Relaxed point defects in Sb4Se3S3 (P21/m)

Each is one defect in a periodic cell, named by the atoms that it adds and removes. Nearby atoms may have rearranged, and its site needn't be the most stable one. Unless it was free, the lattice is the bulk crystal's, which may come from another functional.

One Se vacancy (S18Sb24Se17, charge +2), loosely relaxed in r2SCAN+rVV10:
59
Lattice="11.3658 0 0.0043 0 11.7383 0 -0.2128 0 11.8738" pbc="T T T"
Sb 9.473 1.001 0.352
Sb 9.423 4.917 0.366
Sb 9.423 8.818 0.368
S 4.266 0.972 0.535
S 4.285 4.884 0.521
S 4.289 8.803 0.524
S 10.706 2.961 1.427
S 10.7 6.87 1.419
S 10.7 10.782 1.426
Sb 6.041 2.948 1.65
Sb 6.033 10.759 1.649
Sb 6.032 6.852 1.669
Se 7.869 0.981 2.494
Se 7.863 4.894 2.518
Se 7.857 8.803 2.518
Se 2.019 10.726 3.438
Se 2.021 2.989 3.455
Se 1.995 6.863 3.646
Sb 0.193 0.991 4.211
Sb 0.166 4.925 4.243
Sb 0.166 8.817 4.237
Se 4.835 0.997 4.371
Se 4.977 4.916 4.417
Se 4.977 8.809 4.418
S 9.896 2.869 5.476
S 9.868 6.85 5.506
S 9.883 10.835 5.462
Sb 3.492 2.997 5.635
Sb 3.486 10.716 5.637
Sb 3.812 6.856 5.732
Sb 7.128 0.946 5.858
Sb 7.647 4.824 6.233
Sb 7.611 8.818 6.222
S 1.393 0.987 6.392
S 1.24 4.818 6.542
S 1.231 8.893 6.541
Se 6.292 6.82 7.445
Se 6.361 2.81 7.495
Se 6.291 10.814 7.468
Sb 11.127 3.044 7.584
Sb 11.097 10.649 7.571
Sb 10.795 6.845 7.81
Se 9.113 8.849 8.448
Se 9.13 4.835 8.465
Se 3.28 2.92 9.333
Se 3.279 10.754 9.333
Se 3.297 6.838 9.355
Sb 5.096 0.964 10.181
Sb 5.119 4.881 10.175
Sb 5.125 8.785 10.175
S 0.414 0.946 10.449
S 0.463 8.772 10.449
S 0.465 4.864 10.45
S 6.874 2.932 11.31
S 6.874 6.844 11.312
S 6.869 10.752 11.307
Sb 1.71 2.891 11.5
Sb 1.736 6.823 11.514
Sb 1.714 10.749 11.5

One Se vacancy (S18Sb24Se17, charge -2), relaxed in r2SCAN+rVV10:
59
Lattice="11.3658 0 0.0043 0 11.7383 0 -0.2128 0 11.8738" pbc="T T T"
Sb 9.41 1.017 0.279
Sb 9.389 4.927 0.284
Sb 9.406 8.824 0.28
S 4.269 0.976 0.547
S 4.269 4.89 0.533
S 4.303 8.794 0.546
S 10.666 2.942 1.34
S 10.637 6.871 1.368
S 10.639 10.796 1.361
Sb 6.032 2.961 1.702
Sb 6.033 6.874 1.691
Sb 6.006 10.762 1.686
Se 7.871 0.99 2.454
Se 7.88 4.885 2.493
Se 7.867 8.815 2.471
Se 2.019 6.771 3.328
Se 2.033 10.783 3.328
Se 2.063 2.992 3.375
Sb 0.215 1.012 4.228
Sb 0.227 8.825 4.197
Se 4.999 1.013 4.343
Sb 0.319 4.895 4.312
Se 4.962 8.811 4.31
Se 5.037 4.928 4.36
S 10.036 10.782 5.38
Sb 3.671 2.992 5.514
Sb 3.511 6.861 5.548
S 9.9 6.904 5.456
Sb 3.56 10.79 5.503
S 9.845 2.756 5.739
S 1.491 0.957 6.321
S 1.474 8.773 6.29
Sb 7.688 1.035 6.381
Sb 7.699 4.946 6.406
Sb 7.561 8.869 6.385
S 1.428 4.935 6.454
Se 6.21 2.979 7.476
Se 6.162 6.896 7.462
Se 6.185 10.768 7.588
Sb 11.155 11.036 7.585
Sb 10.935 6.875 7.682
Sb 9.856 1.865 8.069
Se 9.219 8.959 8.432
Se 9.156 5.077 8.546
Se 3.253 2.93 9.355
Se 3.266 6.846 9.362
Se 3.264 10.737 9.384
Sb 5.077 0.977 10.173
Sb 5.106 4.88 10.169
Sb 5.13 8.811 10.15
S 0.486 0.906 10.503
S 0.465 4.866 10.5
S 0.467 8.763 10.518
S 6.833 2.944 11.303
S 6.866 6.833 11.313
S 6.824 10.754 11.3
Sb 1.716 2.911 11.548
Sb 1.742 6.798 11.552
Sb 1.732 10.702 11.578

One Se vacancy (S18Sb24Se17, charge -1, atomic moments summing to 0.5 μB), loosely relaxed in r2SCAN+rVV10:
59
Lattice="11.3658 0 0.0043 0 11.7383 0 -0.2128 0 11.8738" pbc="T T T"
Sb 9.397 1.004 0.311
Sb 9.416 4.934 0.316
Sb 9.397 8.828 0.328
S 4.262 4.898 0.549
S 4.262 8.811 0.543
S 4.273 0.985 0.553
S 10.657 2.941 1.372
S 10.656 6.88 1.403
S 10.66 10.805 1.379
Sb 6.017 2.95 1.688
Sb 6.028 6.864 1.694
Sb 5.991 10.77 1.697
Se 7.853 0.982 2.477
Se 7.86 4.9 2.501
Se 7.857 8.822 2.507
Se 2.062 2.962 3.38
Se 2.054 6.862 3.413
Se 2.093 10.729 3.406
Sb 0.282 0.984 4.158
Sb 0.262 4.909 4.241
Sb 0.229 8.809 4.226
Se 5.014 1.001 4.397
Se 4.953 4.94 4.41
Se 5.017 8.823 4.435
S 9.846 2.902 5.326
S 9.903 6.836 5.442
S 9.9 10.782 5.406
Sb 3.598 2.927 5.576
Sb 3.556 6.872 5.63
Sb 3.641 10.812 5.578
Sb 7.519 4.921 6.308
S 1.368 0.962 6.362
S 1.355 4.875 6.424
S 1.309 8.825 6.447
Sb 7.612 8.867 6.365
Sb 7.86 1.096 6.458
Se 6.189 2.948 7.478
Se 6.208 6.878 7.526
Sb 11.003 6.707 7.639
Se 6.367 10.844 7.616
Sb 11.023 10.778 7.594
Sb 10.35 2.373 7.677
Se 9.124 4.811 8.429
Se 9.232 8.792 8.453
Se 3.252 2.936 9.352
Se 3.258 6.847 9.372
Se 3.266 10.766 9.354
Sb 5.076 0.979 10.179
Sb 5.084 4.884 10.174
Sb 5.119 8.82 10.184
S 0.43 0.955 10.442
S 0.446 4.875 10.493
S 0.464 8.781 10.497
S 6.834 2.954 11.319
S 6.857 6.861 11.325
S 6.813 10.75 11.323
Sb 1.68 2.901 11.524
Sb 1.693 10.746 11.523
Sb 1.732 6.814 11.557

One Se vacancy (S18Sb24Se17, charge -3, atomic moments summing to 0.5 μB), relaxed in r2SCAN+rVV10:
59
Lattice="11.3658 0 0.0043 0 11.7383 0 -0.2128 0 11.8738" pbc="T T T"
Sb 9.485 1.015 0.283
Sb 9.475 4.926 0.307
Sb 9.476 8.826 0.303
S 4.28 4.897 0.545
S 4.271 0.979 0.558
S 4.309 8.8 0.562
S 10.691 2.914 1.358
S 10.669 6.841 1.395
S 10.672 10.754 1.378
Sb 6.038 2.969 1.685
Sb 6.039 6.879 1.679
Sb 6.016 10.778 1.671
Se 7.887 0.996 2.44
Se 7.889 4.888 2.481
Se 7.877 8.821 2.469
Se 2.034 6.775 3.338
Se 2.048 10.786 3.345
Se 2.076 2.986 3.381
Sb 0.223 1.01 4.226
Sb 0.236 8.831 4.195
Sb 0.328 4.896 4.31
Se 4.948 8.815 4.327
Se 4.992 1.013 4.357
Se 5.031 4.932 4.374
S 10.038 10.783 5.375
Sb 3.666 2.997 5.531
S 9.902 6.903 5.45
Sb 3.561 10.79 5.532
Sb 3.497 6.861 5.573
S 9.84 2.758 5.727
S 1.485 0.973 6.33
S 1.474 8.773 6.296
Sb 7.683 1.04 6.362
Sb 7.685 4.952 6.382
Sb 7.547 8.873 6.357
S 1.426 4.927 6.457
Se 6.214 2.983 7.472
Se 6.159 6.906 7.451
Se 6.191 10.773 7.581
Sb 11.149 11.053 7.587
Sb 10.91 6.883 7.692
Sb 9.842 1.872 8.064
Se 9.201 8.962 8.415
Se 9.121 5.101 8.536
Se 3.247 2.921 9.356
Se 3.259 6.84 9.373
Se 3.255 10.725 9.393
Sb 5.07 0.964 10.186
Sb 5.103 4.868 10.18
Sb 5.129 8.793 10.172
S 0.472 0.917 10.484
S 0.451 4.892 10.46
S 0.451 8.782 10.487
S 6.82 2.937 11.288
S 6.854 6.827 11.304
S 6.821 10.748 11.288
Sb 1.653 2.898 11.521
Sb 1.679 6.787 11.539
Sb 1.677 10.678 11.57

One Sb vacancy (S18Sb23Se18, charge -3), relaxed in r2SCAN+rVV10:
59
Lattice="11.3658 0 0.0043 0 11.7383 0 -0.2128 0 11.8738" pbc="T T T"
Sb 9.451 1.007 0.234
Sb 9.406 4.946 0.309
Sb 9.403 8.807 0.314
S 4.286 4.923 0.528
S 4.267 8.761 0.526
S 4.298 0.978 0.551
S 10.656 2.944 1.371
S 10.646 6.878 1.404
S 10.66 10.813 1.37
Sb 5.982 6.846 1.603
Sb 6.034 2.947 1.689
Sb 6.038 10.762 1.696
Se 7.873 0.982 2.428
Se 7.868 4.876 2.483
Se 7.866 8.827 2.488
Se 2.052 6.857 3.339
Se 2.066 2.938 3.448
Se 2.076 10.797 3.45
Sb 0.189 4.842 4.247
Sb 0.207 8.887 4.246
Sb 0.261 0.995 4.271
Se 4.999 4.882 4.375
Se 4.991 8.843 4.382
Se 5.15 0.992 4.512
S 9.958 2.964 5.401
S 9.906 6.861 5.406
S 9.96 10.737 5.404
Sb 3.451 6.864 5.519
Sb 3.727 2.93 5.628
Sb 3.722 10.793 5.64
Sb 7.45 4.78 6.359
S 1.365 4.962 6.408
S 1.387 8.748 6.401
Sb 7.445 8.879 6.361
S 1.321 0.978 6.491
Se 6.212 6.821 7.466
Se 6.019 3.08 7.62
Sb 10.992 6.835 7.59
Se 5.993 10.567 7.614
Sb 10.856 2.823 7.697
Sb 10.844 10.851 7.701
Se 9.064 0.978 8.27
Se 9.151 4.87 8.454
Se 9.135 8.818 8.453
Se 3.235 6.834 9.262
Se 3.242 2.919 9.43
Se 3.231 10.753 9.44
Sb 5.123 4.798 10.045
Sb 5.105 8.86 10.05
Sb 5.119 0.958 10.178
S 0.496 4.847 10.541
S 0.515 0.951 10.561
S 0.489 8.78 10.554
S 6.829 2.938 11.283
S 6.931 6.848 11.313
S 6.819 10.739 11.289
Sb 1.865 6.813 11.518
Sb 1.727 2.929 11.651
Sb 1.714 10.7 11.663

One Sb vacancy (S18Sb23Se18, charge -2, atomic moments summing to 0.7 μB), relaxed in r2SCAN+rVV10:
59
Lattice="11.3658 0 0.0043 0 11.7383 0 -0.2128 0 11.8738" pbc="T T T"
Sb 9.455 1.007 0.262
Sb 9.411 4.944 0.325
Sb 9.411 8.808 0.334
S 4.294 0.976 0.546
S 4.276 4.927 0.534
S 4.268 8.756 0.524
S 10.668 2.937 1.387
S 10.65 6.875 1.418
S 10.672 10.818 1.387
Sb 6 6.846 1.61
Sb 6.033 2.946 1.687
Sb 6.04 10.769 1.691
Se 7.866 0.984 2.445
Se 7.866 4.873 2.493
Se 7.863 8.829 2.499
Se 2.052 6.853 3.367
Se 2.076 2.942 3.473
Se 2.089 10.781 3.46
Sb 0.188 4.851 4.244
Sb 0.266 0.993 4.26
Sb 0.208 8.882 4.255
Se 5.001 4.876 4.385
Se 4.999 8.81 4.39
Se 5.142 0.967 4.506
S 9.931 2.947 5.371
S 9.903 6.862 5.397
S 9.945 10.753 5.39
Sb 3.471 6.841 5.537
Sb 3.746 2.902 5.63
Sb 3.728 10.764 5.625
Sb 7.437 4.802 6.326
Sb 7.453 8.884 6.33
S 1.337 4.942 6.431
S 1.377 8.756 6.429
S 1.34 0.981 6.48
Se 6.219 6.841 7.478
Sb 10.83 2.845 7.648
Se 6.058 3.06 7.601
Sb 10.973 6.844 7.586
Se 6.055 10.643 7.58
Sb 10.827 10.852 7.677
Se 9.039 0.981 8.298
Se 9.139 4.857 8.441
Se 9.128 8.833 8.446
Se 3.236 6.839 9.275
Se 3.249 2.923 9.414
Se 3.241 10.757 9.417
Sb 5.114 4.811 10.081
Sb 5.102 8.859 10.083
Sb 5.116 0.963 10.18
S 0.5 0.944 10.543
S 0.484 4.841 10.534
S 0.478 8.785 10.541
S 6.826 2.942 11.289
S 6.937 6.851 11.315
S 6.822 10.74 11.291
Sb 1.85 6.815 11.516
Sb 1.719 2.922 11.629
Sb 1.713 10.703 11.637

One interstitial S atom (S19Sb24Se18, charge -2), loosely relaxed in r2SCAN+rVV10:
61
Lattice="11.3658 0 0.0043 0 11.7383 0 -0.2128 0 11.8738" pbc="T T T"
Sb 9.551 1.039 0.087
Sb 9.531 8.817 0.139
Sb 9.525 4.936 0.273
S 4.269 0.995 0.533
S 4.193 4.884 0.483
S 4.249 8.783 0.539
S 10.595 10.804 1.336
S 10.693 2.979 1.354
S 10.704 6.883 1.377
Sb 6.044 2.982 1.585
Sb 6.017 6.803 1.592
Sb 6.252 10.778 1.786
Se 7.93 1.157 2.254
Se 7.898 8.646 2.296
Se 7.877 4.897 2.423
Se 2.081 10.778 3.447
Se 2.042 2.968 3.472
Se 2.047 6.84 3.46
Sb 0.211 0.99 4.336
Sb 0.203 4.913 4.271
Sb 0.22 8.837 4.337
S 7.467 10.786 4.335
Se 4.997 4.906 4.413
Se 4.919 1.087 4.51
Se 4.924 8.745 4.483
S 9.916 2.901 5.438
S 9.926 6.891 5.443
S 10.156 10.767 5.621
Sb 3.512 3.034 5.69
Sb 3.529 6.781 5.666
Sb 3.458 10.757 5.671
Sb 7.296 8.856 6.001
Sb 7.228 0.867 6.054
Sb 7.329 4.887 6.35
S 1.428 1.017 6.488
S 1.273 4.9 6.474
S 1.45 8.783 6.478
Se 6.038 3.046 7.639
Se 6.081 6.781 7.607
Se 6.157 10.683 7.557
Sb 10.862 2.882 7.71
Sb 10.86 6.839 7.717
Sb 10.959 10.729 7.923
Se 9.135 0.931 8.441
Se 9.124 8.82 8.425
Se 9.103 4.88 8.463
Se 3.205 6.881 9.341
Se 3.205 2.881 9.375
Se 3.243 10.743 9.406
Sb 5.056 4.874 10.04
Sb 5.111 0.964 10.193
Sb 5.114 8.788 10.198
S 0.502 4.86 10.528
S 0.518 0.955 10.566
S 0.503 8.78 10.572
S 6.795 2.983 11.182
S 6.788 6.795 11.213
S 6.895 10.747 11.267
Sb 1.813 2.936 11.625
Sb 1.829 6.789 11.596
Sb 1.795 10.723 11.616

One interstitial S atom (S19Sb24Se18, charge -1, atomic moments summing to 0.7 μB), relaxed in r2SCAN+rVV10:
61
Lattice="11.3658 0 0.0043 0 11.7383 0 -0.2128 0 11.8738" pbc="T T T"
Sb 9.552 0.953 0.149
Sb 9.518 8.743 0.175
Sb 9.492 4.858 0.292
S 4.298 0.93 0.525
S 4.262 4.818 0.499
S 4.299 8.717 0.507
S 10.665 10.721 1.331
S 10.712 2.9 1.352
S 10.717 6.815 1.359
Sb 6.049 2.899 1.611
Sb 6.055 6.775 1.603
Sb 6.209 10.705 1.666
Se 7.947 0.996 2.33
Se 7.926 8.649 2.321
Se 7.889 4.833 2.448
Se 2.021 6.917 3.448
Se 2.001 3.026 3.515
Se 2.019 10.855 3.468
Sb 0.185 1.095 4.3
Sb 0.167 4.975 4.267
Sb 0.194 8.897 4.297
Se 4.953 4.962 4.402
Se 4.902 8.876 4.417
S 7.032 10.737 4.366
Se 4.876 1.164 4.542
S 9.887 3.005 5.44
S 9.863 6.944 5.489
Sb 3.544 6.897 5.618
S 9.928 10.776 5.57
Sb 3.538 3.125 5.736
Sb 3.473 10.806 5.661
Sb 7.234 0.918 6.09
Sb 7.426 4.925 6.329
Sb 7.665 8.874 6.304
S 1.303 1.042 6.496
S 1.239 4.997 6.476
S 1.354 8.851 6.472
Se 6.169 6.881 7.526
Se 6.066 3.067 7.577
Se 6.195 10.759 7.589
Sb 10.856 2.952 7.715
Sb 10.936 6.868 7.707
Sb 10.918 10.859 7.818
Se 9.095 1.036 8.434
Se 9.096 4.937 8.466
Se 9.155 8.873 8.554
Se 3.254 6.788 9.331
Se 3.247 2.844 9.367
Se 3.276 10.696 9.382
Sb 5.1 4.79 10.086
Sb 5.141 0.882 10.172
Sb 5.133 8.708 10.155
S 0.527 0.889 10.53
S 0.509 4.804 10.507
S 0.532 8.716 10.509
S 6.848 2.906 11.236
S 6.845 6.753 11.23
S 6.923 10.696 11.204
Sb 1.809 2.873 11.59
Sb 1.815 6.746 11.557
Sb 1.788 10.663 11.583

One interstitial Se atom (S18Sb24Se19, charge -2), loosely relaxed in r2SCAN+rVV10:
61
Lattice="11.3658 0 0.0043 0 11.7383 0 -0.2128 0 11.8738" pbc="T T T"
Sb 9.525 1.051 0.067
Sb 9.499 8.822 0.134
Sb 9.498 4.948 0.267
S 4.232 1 0.527
S 4.13 4.889 0.481
S 4.21 8.792 0.534
S 10.658 2.986 1.35
S 10.549 10.817 1.33
S 10.675 6.894 1.379
Sb 5.996 2.998 1.567
Sb 5.974 6.799 1.579
Sb 6.195 10.789 1.747
Se 7.877 1.187 2.204
Se 7.846 8.638 2.266
Se 7.837 4.901 2.405
Se 2.115 10.772 3.445
Se 2.056 2.962 3.468
Se 2.073 6.824 3.457
Sb 0.24 0.966 4.339
Sb 0.222 4.902 4.253
Sb 0.264 8.835 4.332
Se 7.62 10.802 4.32
Se 5.027 4.894 4.407
Se 4.974 1.078 4.528
Se 4.988 8.749 4.498
S 9.907 2.878 5.429
S 9.926 6.888 5.439
S 10.242 10.749 5.639
Sb 3.545 3.026 5.683
Sb 3.576 6.779 5.658
Sb 3.549 10.748 5.659
Sb 7.397 8.812 6.132
Sb 7.288 0.9 6.19
Sb 7.358 4.888 6.38
S 1.442 1.026 6.501
S 1.262 4.892 6.472
S 1.476 8.748 6.485
Se 6.076 6.769 7.64
Se 6.149 10.665 7.591
Sb 10.892 2.871 7.685
Se 6.01 3.089 7.68
Sb 10.9 6.811 7.694
Sb 11.083 10.712 7.92
Se 9.184 0.886 8.435
Se 9.175 8.835 8.427
Se 9.122 4.87 8.468
Se 3.157 6.897 9.322
Se 3.159 2.881 9.366
Se 3.206 10.752 9.405
Sb 5.01 4.887 10.021
Sb 5.069 0.978 10.182
Sb 5.074 8.798 10.188
S 0.473 4.865 10.533
S 0.488 0.961 10.568
S 0.468 8.793 10.58
S 6.738 3.009 11.158
S 6.734 6.791 11.2
S 6.85 10.747 11.239
Sb 1.787 2.944 11.627
Sb 1.809 6.793 11.591
Sb 1.766 10.729 11.618

One interstitial Se atom (S18Sb24Se19, charge -1, atomic moments summing to 0.7 μB), relaxed in r2SCAN+rVV10:
61
Lattice="11.3658 0 0.0043 0 11.7383 0 -0.2128 0 11.8738" pbc="T T T"
Sb 9.623 0.961 0.107
Sb 9.475 8.761 0.171
Sb 9.446 4.863 0.28
S 4.209 0.952 0.511
S 4.169 4.824 0.503
S 4.225 8.75 0.506
S 10.663 2.921 1.378
S 10.653 6.826 1.362
S 10.6 10.731 1.37
Sb 5.919 2.968 1.601
Sb 6.007 6.778 1.595
Sb 6.091 10.716 1.656
Se 7.844 1.061 2.234
Se 7.836 8.635 2.288
Se 7.82 4.846 2.425
Se 2.035 6.86 3.436
Se 2.03 3.004 3.498
Se 2.086 10.817 3.464
Sb 0.19 4.927 4.247
Se 7.525 10.909 4.233
Sb 0.229 1.013 4.33
Sb 0.238 8.884 4.318
Se 5.019 4.935 4.39
Se 4.988 8.812 4.45
Se 4.957 1.135 4.539
S 9.89 2.929 5.446
S 9.864 6.944 5.476
Sb 3.576 6.864 5.583
Sb 3.592 10.775 5.643
S 10.15 10.773 5.633
Sb 3.571 3.09 5.703
Sb 7.32 0.98 6.216
Sb 7.449 4.913 6.344
Sb 7.605 8.87 6.322
S 1.393 1.048 6.509
S 1.223 4.952 6.471
S 1.429 8.778 6.479
Se 6.205 6.892 7.544
Se 6.164 10.755 7.578
Sb 10.895 2.919 7.7
Se 6.026 3.152 7.652
Sb 10.953 6.83 7.682
Sb 11.102 10.792 7.872
Se 9.179 0.94 8.455
Se 9.121 4.903 8.465
Se 9.199 8.883 8.502
Se 3.181 6.81 9.318
Se 3.178 2.87 9.372
Se 3.211 10.714 9.38
Sb 5.036 4.822 10.065
Sb 5.088 0.927 10.17
Sb 5.078 8.747 10.154
S 0.451 4.821 10.525
S 0.47 8.731 10.533
S 0.496 0.915 10.586
S 6.738 2.927 11.228
S 6.773 6.761 11.216
S 6.812 10.695 11.197
Sb 1.796 2.922 11.627
Sb 1.748 6.764 11.552
Sb 1.79 10.663 11.606

One interstitial Sb atom (S18Sb25Se18, charge +3), relaxed in r2SCAN+rVV10:
61
Lattice="11.3658 0 0.0043 0 11.7383 0 -0.2128 0 11.8738" pbc="T T T"
Sb 9.67 1 0.284
Sb 9.416 4.926 0.268
Sb 9.412 8.835 0.289
S 4.28 0.916 0.502
S 4.309 8.843 0.504
S 4.313 4.893 0.574
S 10.687 6.861 1.333
Sb 5.83 10.649 1.337
S 10.769 3.027 1.353
S 10.697 10.76 1.422
Sb 6.003 3.058 1.661
Sb 6.106 6.841 1.707
Se 7.879 4.926 2.48
Se 7.887 8.783 2.456
Se 8.182 1.439 2.676
Se 2.002 2.893 3.426
Se 1.92 10.698 3.42
Se 1.989 6.804 3.453
Sb 7.002 11.459 4.131
Se 4.676 0.956 4.198
Sb 0.231 4.867 4.202
Sb 0.142 8.737 4.214
Sb 0.141 0.929 4.253
Se 4.941 4.898 4.411
Se 4.902 8.803 4.364
S 9.858 6.765 5.487
S 9.901 10.71 5.496
S 9.782 2.812 5.569
Sb 3.455 3.058 5.632
Sb 3.618 6.845 5.611
Sb 3.423 10.69 5.587
Sb 7.606 4.856 6.285
S 1.313 4.784 6.435
Sb 7.584 8.728 6.362
S 1.277 8.759 6.43
S 1.29 0.931 6.454
Sb 7.751 1.031 6.665
Se 6.156 2.899 7.456
Se 6.171 6.779 7.49
Se 6.185 10.726 7.48
Sb 11.016 2.906 7.713
Sb 10.868 6.78 7.732
Sb 11.098 10.634 7.661
Se 9.115 4.826 8.494
Se 9.153 8.752 8.493
Se 9.287 0.894 8.676
Se 3.255 10.77 9.34
Se 3.264 2.935 9.392
Se 3.282 6.851 9.444
Sb 5.097 8.771 10.048
Sb 5.11 1.005 10.11
Sb 5.157 4.893 10.205
S 0.46 0.972 10.548
S 0.487 4.886 10.462
S 0.46 8.787 10.469
S 6.937 10.799 11.213
S 6.853 2.922 11.324
S 6.869 6.861 11.306
Sb 1.75 10.724 11.541
Sb 1.741 2.982 11.585
Sb 1.613 6.84 11.583

One interstitial Sb atom (S18Sb25Se18, charge +2, atomic moments summing to 0.6 μB), loosely relaxed in r2SCAN+rVV10:
61
Lattice="11.3658 0 0.0043 0 11.7383 0 -0.2128 0 11.8738" pbc="T T T"
Sb 9.654 0.998 0.271
Sb 9.46 4.931 0.263
Sb 9.42 8.835 0.263
S 4.279 0.944 0.485
S 4.288 8.77 0.46
S 4.341 4.872 0.561
S 10.69 6.879 1.334
S 10.776 3.02 1.352
Sb 5.838 10.595 1.354
S 10.71 10.745 1.396
Sb 6.063 3.011 1.644
Sb 6.093 6.808 1.666
Se 7.866 8.795 2.419
Se 7.885 4.929 2.462
Se 8.208 1.443 2.672
Se 1.901 10.699 3.446
Se 1.978 2.929 3.484
Se 1.962 6.818 3.46
Sb 6.958 11.45 4.07
Se 4.644 0.982 4.165
Sb 0.133 8.744 4.246
Sb 0.125 0.961 4.305
Sb 0.182 4.878 4.256
Se 4.937 4.908 4.394
Se 4.904 8.816 4.37
S 9.837 6.792 5.508
S 9.833 2.856 5.593
Sb 3.508 3.036 5.644
Sb 3.595 6.85 5.597
Sb 3.414 10.707 5.592
S 9.864 10.762 5.56
Sb 7.581 4.839 6.289
Sb 7.554 8.751 6.342
S 1.277 8.784 6.445
S 1.3 0.951 6.484
S 1.288 4.835 6.472
Sb 7.779 0.99 6.628
Se 6.155 2.901 7.458
Se 6.174 6.781 7.485
Se 6.166 10.732 7.481
Sb 10.882 6.794 7.73
Sb 11.042 10.676 7.738
Sb 11.026 2.929 7.759
Se 9.111 4.836 8.491
Se 9.125 8.773 8.486
Se 9.281 0.917 8.756
Se 3.263 10.755 9.337
Se 3.265 2.94 9.374
Se 3.279 6.818 9.38
Sb 5.1 8.745 10.027
Sb 5.111 0.991 10.109
Sb 5.157 4.866 10.172
S 0.475 8.764 10.442
S 0.494 4.868 10.48
S 0.5 0.958 10.584
S 6.912 10.777 11.183
S 6.871 2.912 11.286
S 6.879 6.851 11.278
Sb 1.797 2.954 11.602
Sb 1.67 6.83 11.552
Sb 1.768 10.686 11.551

S in place of one Sb atom (S19Sb23Se18, charge +1), loosely relaxed in r2SCAN+rVV10:
60
Lattice="11.3658 0 0.0043 0 11.7383 0 -0.2128 0 11.8738" pbc="T T T"
Sb 9.446 4.897 0.331
Sb 9.439 8.839 0.337
Sb 9.449 0.998 0.357
S 4.266 0.976 0.525
S 4.277 4.893 0.518
S 4.266 8.795 0.51
S 10.701 2.965 1.414
S 10.677 6.869 1.391
S 10.7 10.78 1.417
Sb 6.011 6.848 1.638
Sb 6.046 2.938 1.656
Sb 6.045 10.77 1.653
Se 7.866 0.979 2.511
Se 7.85 4.897 2.481
Se 7.848 8.803 2.483
Se 1.918 6.863 3.43
Se 2.065 2.811 3.59
Se 2.06 10.924 3.604
Sb 0.117 4.852 4.272
Se 4.831 4.897 4.33
Sb 0.098 8.883 4.288
Se 4.824 8.867 4.312
S 0.877 0.997 4.499
Se 5.003 1.02 4.451
S 9.882 6.856 5.416
S 9.799 2.925 5.455
S 9.805 10.771 5.462
Sb 3.466 6.876 5.563
Sb 3.804 2.972 5.794
Sb 3.826 10.786 5.794
Sb 7.674 0.974 6.183
Sb 7.592 4.896 6.22
Sb 7.6 8.769 6.216
S 1.397 0.982 6.44
S 1.25 4.898 6.467
S 1.238 8.802 6.477
Se 6.232 2.929 7.43
Se 6.182 6.835 7.416
Se 6.24 10.732 7.424
Sb 11.038 6.844 7.631
Sb 10.793 2.973 7.685
Sb 10.798 10.705 7.698
Se 9.081 4.917 8.425
Se 9.084 8.762 8.428
Se 9.033 0.97 8.469
Se 3.263 2.919 9.347
Se 3.271 6.835 9.322
Se 3.259 10.759 9.347
Sb 5.1 0.965 10.177
Sb 5.115 4.881 10.16
Sb 5.104 8.787 10.153
S 0.451 4.858 10.444
S 0.456 8.778 10.445
S 0.442 0.948 10.462
S 6.859 2.93 11.296
S 6.84 6.844 11.288
S 6.861 10.756 11.296
Sb 1.694 2.907 11.519
Sb 1.737 6.822 11.498
Sb 1.699 10.733 11.524

Se in place of one Sb atom (S18Sb23Se19, charge +1), relaxed in r2SCAN+rVV10:
60
Lattice="11.3658 0 0.0043 0 11.7383 0 -0.2128 0 11.8738" pbc="T T T"
Sb 9.41 4.92 0.345
Sb 9.403 8.822 0.344
Sb 9.346 1.001 0.372
S 4.26 0.979 0.55
S 4.257 4.88 0.512
S 4.26 8.817 0.51
S 10.667 2.963 1.381
S 10.682 6.876 1.392
S 10.66 10.782 1.382
Sb 6.005 2.934 1.682
Sb 6.017 6.858 1.681
Sb 6.006 10.783 1.681
Se 7.832 0.988 2.544
Se 7.846 4.903 2.502
Se 7.843 8.805 2.503
Se 1.987 2.952 3.409
Se 1.988 10.753 3.416
Se 2.02 6.856 3.479
Sb 0.142 0.987 4.216
Sb 0.204 4.886 4.199
Sb 0.207 8.817 4.201
Se 4.971 0.997 4.402
Se 4.975 4.907 4.392
Se 4.982 8.843 4.405
Sb 3.576 2.936 5.538
S 9.858 2.905 5.462
S 9.757 6.839 5.494
Sb 3.566 10.807 5.544
S 9.857 10.783 5.468
Sb 3.687 6.874 5.616
Sb 7.696 4.851 6.248
Sb 7.71 8.788 6.249
S 1.303 0.973 6.402
S 1.241 4.897 6.447
S 1.241 8.788 6.448
Se 7.639 0.947 6.769
Se 6.268 6.824 7.423
Se 6.257 2.79 7.51
Se 6.273 10.854 7.523
Sb 11.069 2.987 7.609
Sb 11.06 10.675 7.615
Sb 10.895 6.83 7.706
Se 9.138 4.838 8.468
Se 9.138 8.818 8.472
Se 9.218 0.965 8.57
Se 3.279 2.927 9.32
Se 3.293 6.841 9.341
Se 3.279 10.756 9.32
Sb 5.092 0.969 10.189
Sb 5.12 4.887 10.172
Sb 5.115 8.783 10.169
S 0.409 0.956 10.393
S 0.465 8.769 10.45
S 0.466 4.883 10.452
S 6.847 2.934 11.329
S 6.83 6.847 11.309
S 6.853 10.767 11.33
Sb 1.697 2.91 11.47
Sb 1.749 6.828 11.524
Sb 1.696 10.746 11.466
